Relaxed structures from a DFT study of these cases:
- bis(cyclopentadienyl)cobalt adsorbed on a full inhibitor layer of butanethiol (bound by BuSH → C4H9S* + ½ H2; 6.1 per nm²) on bare Cu(111)
- the reaction CoCp2 → Co(C5H5)* + C5H5* (CoCp2 = bis(cyclopentadienyl)cobalt) at a full inhibitor layer of butanethiol (bound by BuSH → C4H9S* + ½ H2; 6.1 per nm²) on bare Cu(111)
- the reaction CoCp2 → C10H9Co* + H* (by C-H scission; CoCp2 = bis(cyclopentadienyl)cobalt) at a full inhibitor layer of butanethiol (bound by BuSH → C4H9S* + ½ H2; 6.1 per nm²) on bare Cu(111)
- the reaction [C4H9S]* + CoCp2 → C5H5* + [C4H9S]Co(C5H5) (CoCp2 = bis(cyclopentadienyl)cobalt) at a full inhibitor layer of butanethiol (bound by BuSH → C4H9S* + ½ H2; 6.1 per nm²) on bare Cu(111)
- bis(cyclopentadienyl)cobalt adsorbed on a full inhibitor layer of butanethiol (bound by BuSH → C4H9S* + ½ H2; 6.1 per nm²), less one molecule per cell, on bare Cu(111)
- the reaction CoCp2 → C10H9Co* + H* (by C-H scission; CoCp2 = bis(cyclopentadienyl)cobalt) at a full inhibitor layer of butanethiol (bound by BuSH → C4H9S* + ½ H2; 6.1 per nm²), less one molecule per cell, on bare Cu(111)
- the reaction [C4H9S]* + CoCp2 → C5H5* + [C4H9S]Co(C5H5) (CoCp2 = bis(cyclopentadienyl)cobalt) at a full inhibitor layer of butanethiol (bound by BuSH → C4H9S* + ½ H2; 6.1 per nm²), less one molecule per cell, on bare Cu(111)
- the reaction CoCp2 → Co(C5H5)* + C5H5* (CoCp2 = bis(cyclopentadienyl)cobalt) at a full inhibitor layer of butanethiol (bound by BuSH → C4H9S* + ½ H2; 6.1 per nm²), less one molecule per cell, on bare Cu(111)

They can include metastable forms and reference structures, such as a clean host or a free molecule. Learned potentials proposed many of the starting structures, and made any amorphous part.

A slab (C46CoCu108H91S9, net moment 1 μB), relaxed in r2SCAN+rVV10 with the first 54 atoms held:
255
Lattice="13.0813 0 0 -6.5407 11.3288 0 0 0 32.5" pbc="T T F"
Cu 2.907 0 6
Cu 7.267 0 6
Cu 11.628 0 6
Cu 0.727 1.259 6
Cu 5.087 1.259 6
Cu 9.448 1.259 6
Cu -1.454 2.518 6
Cu 2.907 2.518 6
Cu 7.267 2.518 6
Cu 0.727 3.776 6
Cu 5.087 3.776 6
Cu 9.448 3.776 6
Cu -1.454 5.035 6
Cu 2.907 5.035 6
Cu 7.267 5.035 6
Cu -3.634 6.294 6
Cu 0.727 6.294 6
Cu 5.087 6.294 6
Cu -1.454 7.553 6
Cu 2.907 7.553 6
Cu 7.267 7.553 6
Cu -3.634 8.811 6
Cu 0.727 8.811 6
Cu 5.087 8.811 6
Cu -5.814 10.07 6
Cu -1.453 10.07 6
Cu 2.907 10.07 6
Cu 1.454 0 8.056
Cu 5.814 0 8.056
Cu 10.174 0 8.056
Cu -0.727 1.259 8.056
Cu 3.634 1.259 8.056
Cu 7.994 1.259 8.056
Cu 1.454 2.518 8.056
Cu 5.814 2.518 8.056
Cu 10.174 2.518 8.056
Cu -0.727 3.776 8.056
Cu 3.634 3.776 8.056
Cu 7.994 3.776 8.056
Cu -2.907 5.035 8.056
Cu 1.454 5.035 8.056
Cu 5.814 5.035 8.056
Cu -0.727 6.294 8.056
Cu 3.634 6.294 8.056
Cu 7.994 6.294 8.056
Cu -2.907 7.553 8.056
Cu 1.454 7.553 8.056
Cu 5.814 7.553 8.056
Cu -5.087 8.811 8.056
Cu -0.727 8.811 8.056
Cu 3.634 8.811 8.056
Cu -2.907 10.07 8.056
Cu 1.454 10.07 8.056
Cu 5.814 10.07 8.056
Cu 2.165 1.249 10.134
Cu 6.524 1.25 10.134
Cu 10.886 1.25 10.132
Cu -0.004 2.517 10.093
Cu 4.355 2.515 10.092
Cu 8.716 2.516 10.092
Cu 2.177 3.758 10.094
Cu 6.539 3.757 10.094
Cu 10.899 3.759 10.093
Cu -0.016 5.027 10.135
Cu 4.346 5.026 10.132
Cu 8.707 5.027 10.132
Cu -2.184 6.295 10.095
Cu 2.176 6.293 10.094
Cu 6.537 6.293 10.093
Cu -0.001 7.534 10.096
Cu 4.36 7.532 10.094
Cu 8.719 7.534 10.094
Cu -2.193 8.802 10.134
Cu 2.167 8.802 10.13
Cu 6.526 8.802 10.132
Cu -4.365 10.069 10.093
Cu -0.004 10.069 10.093
Cu 4.358 10.07 10.091
Cu -2.183 11.309 10.096
Cu 2.178 11.31 10.094
Cu 6.54 11.311 10.094
Cu 0.73 1.254 12.149
Cu 5.089 1.252 12.15
Cu 9.454 1.254 12.146
Cu -1.446 2.562 12.144
Cu 2.912 2.56 12.145
Cu 7.273 2.558 12.149
Cu 0.732 3.724 12.146
Cu 5.094 3.72 12.14
Cu 9.455 3.722 12.14
Cu 2.914 5.03 12.145
Cu 7.274 5.029 12.145
Cu -3.625 6.337 12.147
Cu 5.097 6.333 12.149
Cu 2.918 7.497 12.144
Cu 7.273 7.5 12.143
Cu -3.625 8.806 12.143
Cu 0.74 8.806 12.145
Cu 5.088 8.805 12.144
Cu -5.808 10.11 12.147
Cu -1.446 10.11 12.149
Cu 2.919 10.115 12.141
Cu -3.628 11.274 12.147
Cu 0.733 11.275 12.144
Cu 5.097 11.275 12.143
Cu -1.452 5.033 12.15
Cu 0.733 6.335 12.15
Cu -1.445 7.503 12.15
S 3.558 1.252 13.919
S 7.935 1.254 13.913
S 12.279 1.252 13.917
S 1.401 5.027 13.916
S 5.753 5.026 13.915
S 10.088 5.026 13.921
S -0.752 8.809 13.92
S 3.542 8.807 13.916
S 7.945 8.804 13.912
H 9.721 2.159 15.247
H -1.19 4.134 15.246
H -1.181 5.904 15.243
H 5.348 7.891 15.216
H -3.323 9.685 15.23
H 5.393 9.661 15.197
H 5.342 0.345 15.258
H 0.994 0.371 15.256
H 9.708 0.389 15.292
H 0.978 2.141 15.268
H 5.359 2.115 15.262
H 3.201 4.167 15.264
H 7.568 4.202 15.265
H 3.174 5.937 15.262
H 7.507 5.97 15.263
H -3.35 7.914 15.256
H 1.028 7.936 15.284
C -3.969 8.811 15.348
C 4.74 8.793 15.323
H 1.006 9.707 15.299
C 0.352 1.249 15.363
C 4.717 1.236 15.362
C 9.081 1.281 15.366
C -1.819 5.022 15.351
C 2.554 5.042 15.363
C 6.903 5.064 15.363
C 0.383 8.813 15.384
H 7.629 2.205 16.647
C -4.756 8.842 16.644
C 3.989 8.827 16.64
H 11.992 0.349 16.676
H 3.255 0.374 16.677
H 7.609 0.456 16.694
C -0.441 1.234 16.656
C 3.927 1.241 16.658
C 8.28 1.322 16.654
H -1.113 2.099 16.68
H 3.278 2.125 16.684
H 1.115 4.146 16.678
H 5.496 4.13 16.688
H 9.812 4.162 16.677
C -2.598 5.028 16.653
C 1.761 5.031 16.656
C 6.111 5.037 16.656
H -3.248 5.911 16.683
H 1.086 5.895 16.675
H 5.407 5.877 16.668
H -1.094 7.917 16.654
H 3.286 7.986 16.683
H 7.636 7.99 16.67
C -0.428 8.788 16.666
H -5.387 9.739 16.661
H -1.083 9.666 16.7
H 3.374 9.735 16.687
H 9.855 2.189 17.84
H -1.017 5.872 17.844
H 5.512 7.852 17.807
C 4.922 8.775 17.845
H 5.647 9.594 17.781
H 5.466 0.338 17.863
H 1.131 0.386 17.859
H 9.785 0.446 17.918
C 0.45 1.244 17.895
C 4.821 1.224 17.894
C 9.158 1.345 17.9
H 1.093 2.131 17.872
H 5.499 2.084 17.864
H -1.053 4.126 17.851
H 3.329 4.187 17.866
H 7.708 4.258 17.87
C -1.696 5.013 17.883
C 2.65 5.047 17.896
C 7.003 5.096 17.893
H 3.294 5.934 17.87
H 7.619 6.001 17.853
H -3.23 7.926 17.851
H 1.104 7.873 17.869
C 0.436 8.741 17.925
C -3.866 8.817 17.882
H -3.18 9.671 17.854
H 1.092 9.62 17.955
C -0.345 1.215 19.194
C 4.03 1.238 19.196
C 8.346 1.438 19.185
H 7.762 2.361 19.215
H 1.209 4.145 19.249
C -2.48 5.034 19.189
C 1.852 5.029 19.193
C 6.211 5.067 19.194
H -1.091 7.819 19.162
H 7.752 7.976 19.249
H 3.418 8.069 19.244
C -0.4 8.667 19.197
C -4.659 8.838 19.182
C 4.172 8.859 19.164
H 3.648 9.816 19.249
H 12.111 0.319 19.252
H 3.374 0.366 19.268
H 7.64 0.607 19.265
H -1.01 2.081 19.269
H 3.397 2.128 19.262
H 5.609 4.157 19.27
H 9.946 4.162 19.27
H -3.113 5.924 19.254
H 1.204 5.907 19.267
H 5.524 5.917 19.256
H -1.002 9.571 19.328
H -5.277 9.737 19.254
H 4.843 8.772 20.022
H 0.313 1.223 20.066
H 4.692 1.233 20.065
H 8.984 1.415 20.071
H -1.814 5.032 20.055
H 2.506 5.019 20.068
H 6.869 5.105 20.065
H 0.222 8.547 20.086
H -3.999 8.816 20.052
H 1.858 9.985 20.572
H 3.576 6.965 21.403
C 1.934 10.207 21.624
H 0.921 6.642 21.745
H 4.135 10.565 21.884
C 3.051 7.041 22.343
H -0.192 10.101 22.31
C 3.148 10.533 22.319
C 1.633 6.86 22.526
C 0.846 10.293 22.535
Co 2.241 8.792 23.081
C 3.641 7.29 23.606
C 2.822 10.715 23.674
H 4.686 7.478 23.797
C 1.401 10.528 23.816
C 1.346 7.064 23.886
H 0.369 7.044 24.345
C 2.58 7.391 24.546
H 3.514 10.92 24.477
H 0.853 10.589 24.744
H 2.685 7.626 25.595

A slab (C46CoCu108H91S9, net moment 1 μB), relaxed in r2SCAN+rVV10 with the first 54 atoms held:
255
Lattice="13.0813 0 0 -6.5407 11.3288 0 0 0 32.5" pbc="T T F"
Cu 2.907 0 6
Cu 7.267 0 6
Cu 11.628 0 6
Cu 0.727 1.259 6
Cu 5.087 1.259 6
Cu 9.448 1.259 6
Cu -1.454 2.518 6
Cu 2.907 2.518 6
Cu 7.267 2.518 6
Cu 0.727 3.776 6
Cu 5.087 3.776 6
Cu 9.448 3.776 6
Cu -1.454 5.035 6
Cu 2.907 5.035 6
Cu 7.267 5.035 6
Cu -3.634 6.294 6
Cu 0.727 6.294 6
Cu 5.087 6.294 6
Cu -1.454 7.553 6
Cu 2.907 7.553 6
Cu 7.267 7.553 6
Cu -3.634 8.811 6
Cu 0.727 8.811 6
Cu 5.087 8.811 6
Cu -5.814 10.07 6
Cu -1.453 10.07 6
Cu 2.907 10.07 6
Cu 1.454 0 8.056
Cu 5.814 0 8.056
Cu 10.174 0 8.056
Cu -0.727 1.259 8.056
Cu 3.634 1.259 8.056
Cu 7.994 1.259 8.056
Cu 1.454 2.518 8.056
Cu 5.814 2.518 8.056
Cu 10.174 2.518 8.056
Cu -0.727 3.776 8.056
Cu 3.634 3.776 8.056
Cu 7.994 3.776 8.056
Cu -2.907 5.035 8.056
Cu 1.454 5.035 8.056
Cu 5.814 5.035 8.056
Cu -0.727 6.294 8.056
Cu 3.634 6.294 8.056
Cu 7.994 6.294 8.056
Cu -2.907 7.553 8.056
Cu 1.454 7.553 8.056
Cu 5.814 7.553 8.056
Cu -5.087 8.811 8.056
Cu -0.727 8.811 8.056
Cu 3.634 8.811 8.056
Cu -2.907 10.07 8.056
Cu 1.454 10.07 8.056
Cu 5.814 10.07 8.056
Cu 6.529 1.244 10.134
Cu 10.885 1.248 10.134
Cu 2.161 1.256 10.133
Cu -0.006 2.515 10.091
Cu 4.357 2.515 10.095
Cu 8.721 2.51 10.098
Cu 2.181 3.763 10.092
Cu 6.541 3.755 10.092
Cu 10.899 3.759 10.098
Cu -0.011 5.028 10.131
Cu 4.348 5.023 10.13
Cu 8.708 5.017 10.129
Cu -2.178 6.297 10.1
Cu 2.18 6.304 10.107
Cu 6.542 6.291 10.095
Cu -0.004 7.536 10.106
Cu 4.357 7.525 10.095
Cu 8.715 7.53 10.091
Cu -2.204 8.796 10.112
Cu 2.171 8.8 10.124
Cu 6.533 8.799 10.121
Cu -4.367 10.071 10.094
Cu -0.005 10.063 10.102
Cu 4.354 10.071 10.095
Cu -2.192 11.32 10.077
Cu 2.18 11.296 10.113
Cu 6.54 11.307 10.096
Cu 0.722 1.245 12.149
Cu 5.087 1.24 12.147
Cu -1.45 2.553 12.14
Cu 2.911 2.561 12.145
Cu 7.271 2.552 12.14
Cu 0.731 3.712 12.133
Cu 5.095 3.714 12.138
Cu -1.443 5.042 12.148
Cu 2.919 5.039 12.144
Cu 7.273 5.028 12.143
Cu -3.634 6.327 12.122
Cu 0.737 6.331 12.15
Cu 5.103 6.338 12.147
Cu -3.659 8.801 12.135
Cu 0.771 8.794 12.134
Cu 5.096 8.797 12.108
Cu -1.504 10.103 12.087
Cu -3.651 11.279 12.142
Cu 5.098 11.256 12.147
Cu 9.45 1.232 12.156
Cu 9.45 3.714 12.159
Cu -1.467 7.535 12.172
Cu 2.951 7.523 12.184
Cu 7.276 7.506 12.168
Cu -5.812 10.087 12.163
Cu 2.95 10.074 12.188
Cu 0.722 11.252 12.16
S 3.568 1.24 13.91
S 12.265 1.205 13.914
S 7.914 1.252 13.91
S 1.393 4.982 13.903
S 5.735 5.024 13.904
S 10.148 4.982 13.911
S -0.659 8.808 13.869
S 7.914 8.788 13.98
S 3.116 8.788 14.066
H -3.225 7.831 15.042
H 5.162 7.852 14.978
H 5.203 9.622 14.985
H -3.165 9.605 15.07
H 0.924 0.162 15.21
H -1.43 3.642 15.226
H 3.253 4.165 15.203
H 7.588 4.225 15.22
H 0.608 7.285 15.206
C -3.806 8.736 15.24
C 4.578 8.751 15.198
H 9.554 0.22 15.323
H 5.307 0.301 15.286
H 1.008 1.93 15.3
H 9.776 1.976 15.254
H 5.364 2.07 15.278
C 6.893 5.06 15.344
H -1.007 5.35 15.307
H 3.077 5.924 15.323
H 7.459 5.992 15.266
C 0.334 1.071 15.357
C 4.701 1.206 15.373
C 9.037 1.182 15.38
C -1.837 4.647 15.364
C 2.536 4.974 15.36
C -0.192 7.988 15.448
H -1.073 7.431 15.782
H 1.116 9.537 16.122
C 0.238 8.996 16.49
H 3.244 2.136 16.641
H 7.692 2.284 16.64
H 1.23 3.848 16.645
C -2.63 4.786 16.649
C 1.752 4.813 16.649
C 6.103 4.971 16.636
H -3.176 5.738 16.643
C -4.408 8.732 16.631
C 4.076 8.753 16.633
H -0.558 9.737 16.637
H 11.947 0.182 16.651
H 3.202 0.386 16.675
H 7.491 0.545 16.733
C -0.459 1.046 16.65
C 3.884 1.245 16.651
C 8.246 1.337 16.667
H -1.105 1.929 16.695
H 5.545 4.027 16.656
H 9.685 4.004 16.687
H 0.968 5.576 16.697
H 5.348 5.765 16.656
H 8.003 7.872 16.731
H 3.381 7.915 16.768
H -5.039 9.619 16.752
H 3.487 9.662 16.808
H 5.78 7.755 17.489
H -2.728 7.812 17.621
H 5.88 9.497 17.55
H 1.354 7.586 17.674
C -3.369 8.693 17.749
C 5.188 8.658 17.673
H -2.706 9.564 17.666
H 1.082 0.129 17.843
H 9.921 2.061 17.811
H 7.738 4.272 17.845
H 7.558 6.007 17.837
C 0.551 8.318 17.819
H 5.351 0.343 17.945
H 9.665 0.342 17.946
C 0.435 1.012 17.886
C 4.745 1.256 17.911
C 9.137 1.302 17.906
H 1.111 1.874 17.865
H 5.462 2.083 17.854
H -1.144 3.802 17.864
H 3.411 4.148 17.852
C -1.751 4.714 17.894
C 2.636 4.921 17.887
C 6.99 5.07 17.873
H -1.035 5.544 17.874
H 3.174 5.877 17.861
H -0.329 7.748 18.142
H 1.839 9.867 18.6
C 0.947 9.312 18.896
C 4.648 8.638 19.097
C -4.018 8.663 19.128
H 0.148 10.038 19.059
H 12.074 0.133 19.246
C -0.353 1.006 19.189
C 3.915 1.38 19.182
C 8.363 1.524 19.199
H 3.301 2.283 19.163
H 7.873 2.501 19.204
H 1.293 3.872 19.237
H 9.808 3.934 19.229
H 5.653 4.052 19.25
C -2.557 4.758 19.185
C 1.847 4.814 19.185
C 6.203 4.995 19.174
H 5.472 5.805 19.238
H 3.951 7.807 19.243
H 8.399 7.799 19.227
H 3.237 0.528 19.295
H 7.583 0.772 19.328
H -0.983 1.895 19.274
H 1.117 5.623 19.27
H -3.126 5.69 19.259
H -4.625 9.558 19.295
H 4.103 9.559 19.325
H 5.451 8.536 19.83
H -3.275 8.606 19.926
H 1.15 8.825 19.852
H 6.861 5.066 20.043
H 0.312 0.985 20.056
H 4.545 1.423 20.073
H 9.021 1.479 20.071
H -1.913 4.69 20.063
H 2.502 4.862 20.059
H -0.965 7.126 20.206
H -1.587 10.32 20.391
C -0.917 7.039 21.281
C -1.447 10.321 21.46
H 1.265 7.218 21.717
H 0.75 10.642 21.692
H -3.076 6.74 21.832
C 0.257 7.071 22.07
C -0.22 10.511 22.144
C -2.049 6.826 22.15
H -3.545 10.031 22.206
C -2.5 10.177 22.431
Co -1.094 8.629 22.575
C -0.158 7.007 23.431
C -1.575 6.784 23.474
C -0.493 10.346 23.529
C -1.913 10.2 23.708
H 0.493 7.06 24.291
H 0.238 10.375 24.324
H -2.172 6.677 24.366
H -2.421 10.072 24.651

A slab (C42CoCu108H82S8, net moment 0.6 μB), relaxed in r2SCAN+rVV10 with the first 54 atoms held:
241
Lattice="13.0813 0 0 -6.5407 11.3288 0 0 0 30" pbc="T T F"
Cu 2.907 0 6
Cu 7.267 0 6
Cu 11.628 0 6
Cu 0.727 1.259 6
Cu 5.087 1.259 6
Cu 9.448 1.259 6
Cu -1.454 2.518 6
Cu 2.907 2.518 6
Cu 7.267 2.518 6
Cu 0.727 3.776 6
Cu 5.087 3.776 6
Cu 9.448 3.776 6
Cu -1.454 5.035 6
Cu 2.907 5.035 6
Cu 7.267 5.035 6
Cu -3.634 6.294 6
Cu 0.727 6.294 6
Cu 5.087 6.294 6
Cu -1.454 7.553 6
Cu 2.907 7.553 6
Cu 7.267 7.553 6
Cu -3.634 8.811 6
Cu 0.727 8.811 6
Cu 5.087 8.811 6
Cu -5.814 10.07 6
Cu -1.453 10.07 6
Cu 2.907 10.07 6
Cu 1.454 0 8.056
Cu 5.814 0 8.056
Cu 10.174 0 8.056
Cu -0.727 1.259 8.056
Cu 3.634 1.259 8.056
Cu 7.994 1.259 8.056
Cu 1.454 2.518 8.056
Cu 5.814 2.518 8.056
Cu 10.174 2.518 8.056
Cu -0.727 3.776 8.056
Cu 3.634 3.776 8.056
Cu 7.994 3.776 8.056
Cu -2.907 5.035 8.056
Cu 1.454 5.035 8.056
Cu 5.814 5.035 8.056
Cu -0.727 6.294 8.056
Cu 3.634 6.294 8.056
Cu 7.994 6.294 8.056
Cu -2.907 7.553 8.056
Cu 1.454 7.553 8.056
Cu 5.814 7.553 8.056
Cu -5.087 8.811 8.056
Cu -0.727 8.811 8.056
Cu 3.634 8.811 8.056
Cu -2.907 10.07 8.056
Cu 1.454 10.07 8.056
Cu 5.814 10.07 8.056
Cu 2.166 1.246 10.132
Cu 6.53 1.241 10.126
Cu 10.894 1.253 10.129
Cu -0.006 2.504 10.078
Cu 4.354 2.497 10.098
Cu 8.713 2.516 10.077
Cu 2.19 3.739 10.105
Cu 6.533 3.759 10.094
Cu 10.891 3.776 10.115
Cu -0.023 5.027 10.109
Cu 4.364 5.025 10.104
Cu 8.69 5.032 10.107
Cu -2.191 6.282 10.092
Cu 2.186 6.294 10.093
Cu 6.529 6.294 10.086
Cu -0.002 7.55 10.085
Cu 4.36 7.539 10.098
Cu 8.728 7.525 10.11
Cu -2.195 8.807 10.126
Cu 2.171 8.807 10.141
Cu 6.527 8.812 10.132
Cu -4.37 10.05 10.093
Cu 0 10.061 10.121
Cu 4.36 10.077 10.093
Cu -2.175 11.297 10.109
Cu 2.181 11.314 10.099
Cu 6.548 11.31 10.116
Cu 5.111 1.231 12.142
Cu 9.462 1.285 12.133
Cu -1.446 2.611 12.127
Cu 7.253 2.575 12.124
Cu 5.059 3.719 12.12
Cu 0.759 3.798 12.101
Cu 9.399 3.766 12.108
Cu 2.903 5.015 12.103
Cu 7.247 5.047 12.142
Cu 0.758 6.284 12.108
Cu -1.447 7.514 12.09
Cu 7.268 7.514 12.107
Cu 5.089 8.81 12.14
Cu 2.917 10.123 12.143
Cu -3.652 11.28 12.095
Cu 5.09 11.288 12.146
Cu 0.724 1.287 12.167
Cu 2.891 2.536 12.221
Cu -1.375 5.075 12.201
Cu 5.079 6.337 12.152
Cu 9.458 6.266 12.176
Cu 2.905 7.478 12.164
Cu -3.614 8.777 12.167
Cu 0.758 8.777 12.189
Cu -5.809 10.096 12.191
Cu -1.455 10.068 12.2
Cu 0.74 11.275 12.155
S 12.26 1.238 13.9
S 7.966 1.353 13.893
S 5.767 5.073 13.908
S 3.604 8.873 13.924
S 3.773 1.28 13.962
S -2.844 4.965 13.961
S -5.014 8.888 13.97
S -0.626 8.942 14.003
H 9.814 2.278 15.141
H 2.367 3.151 15.082
C 1.899 4.12 15.1
C 2.566 5.375 15.112
H 3.635 5.526 15.083
C 1.577 6.406 15.116
H 1.773 7.466 15.102
H -0.287 3.643 15.211
C 0.504 4.378 15.193
C 0.311 5.792 15.156
H -0.624 6.315 15.186
H 7.209 6.436 15.228
H 5.499 8.175 15.241
H 5.709 1.889 15.265
H -2.282 6.926 15.266
H 5.292 9.929 15.263
H 1.162 9.977 15.257
H -3.857 10.546 15.287
H -5.975 11.256 15.342
H 9.627 0.534 15.405
C 0.201 0.952 15.414
C 9.092 1.487 15.356
H 1.066 1.613 15.365
C 4.636 2.016 15.429
H 4.427 3.087 15.416
H 7.608 4.712 15.4
C 6.792 5.44 15.394
C -2.992 6.107 15.408
H 9.096 6.55 15.373
H -3.056 8.978 15.373
C 4.766 8.976 15.361
C -4.026 9.476 15.426
C 0.086 9.886 15.431
H -0.35 10.886 15.387
H 7.808 2.735 16.542
C 8.298 1.757 16.62
H -1.092 2.172 16.627
H 4.41 0.288 16.682
H 11.623 0.465 16.682
H 7.496 1.019 16.702
C -0.628 1.179 16.665
C 4.163 1.356 16.71
H 5.425 4.448 16.724
H -1.789 4.853 16.687
C -2.768 5.347 16.702
C 5.98 5.388 16.678
H 5.235 6.193 16.67
H 3.486 7.912 16.716
H 8.089 8.091 16.743
C 4.015 8.871 16.678
C -4.77 9.162 16.71
C -0.226 9.195 16.748
H 3.243 9.651 16.718
H 7.338 9.658 16.695
H 3.067 1.407 16.767
H 9.569 4.545 16.774
Co 1.438 5.23 16.812
H 0.242 8.205 16.772
H -1.307 9.026 16.812
H 9.955 2.457 17.801
H 7.651 4.734 17.836
H 7.422 6.464 17.83
H 5.702 8.218 17.849
H 5.495 9.948 17.787
H 0.737 0.101 17.924
H 9.674 0.736 17.915
C 0.201 1.052 17.938
C 9.163 1.705 17.876
H 0.973 1.826 17.926
H 5.856 1.98 17.886
C 6.887 5.515 17.898
C -2.866 6.254 17.922
H -3.781 6.841 17.856
H -2.056 6.99 17.882
C 4.944 9.009 17.882
H 1.305 10.177 17.908
H -3.809 10.645 17.933
H -0.225 11.019 17.87
C 4.765 1.995 17.957
H 4.489 3.053 17.979
H -3.02 9.091 17.954
C -4.002 9.57 17.964
C 0.22 10.023 17.952
H 3.805 5.518 18.257
H 1.996 7.515 18.341
C 2.742 5.4 18.376
C 1.783 6.462 18.429
H 2.486 3.188 18.48
C 2.047 4.169 18.498
C 0.657 4.467 18.55
H -0.142 3.745 18.594
C 0.501 5.886 18.553
H -0.429 6.423 18.591
C -0.621 1.146 19.218
C 8.378 1.911 19.165
H 7.843 2.864 19.158
C -2.855 5.5 19.244
C 4.233 8.985 19.228
H 4.64 0.278 19.281
H 11.756 0.315 19.294
H 7.636 1.121 19.306
C 4.326 1.324 19.252
H 11.869 2.064 19.255
H 9.363 4.834 19.314
C 6.199 5.439 19.253
H 8.169 8.143 19.333
C -4.723 9.218 19.26
C -0.163 9.421 19.299
H 3.437 9.735 19.27
H 7.391 9.722 19.329
H 3.236 1.332 19.36
H 5.638 4.509 19.372
H -1.962 4.882 19.352
H 5.506 6.271 19.4
H 3.78 8.013 19.432
H -1.24 9.24 19.356
H 0.339 8.47 19.48
H 9.039 1.908 20.036
H 4.929 9.194 20.044
H 0.019 1.125 20.103
H 4.749 1.825 20.126
H 6.934 5.486 20.06
H -2.889 6.182 20.097
H -4.134 9.511 20.132
H 0.102 10.091 20.12
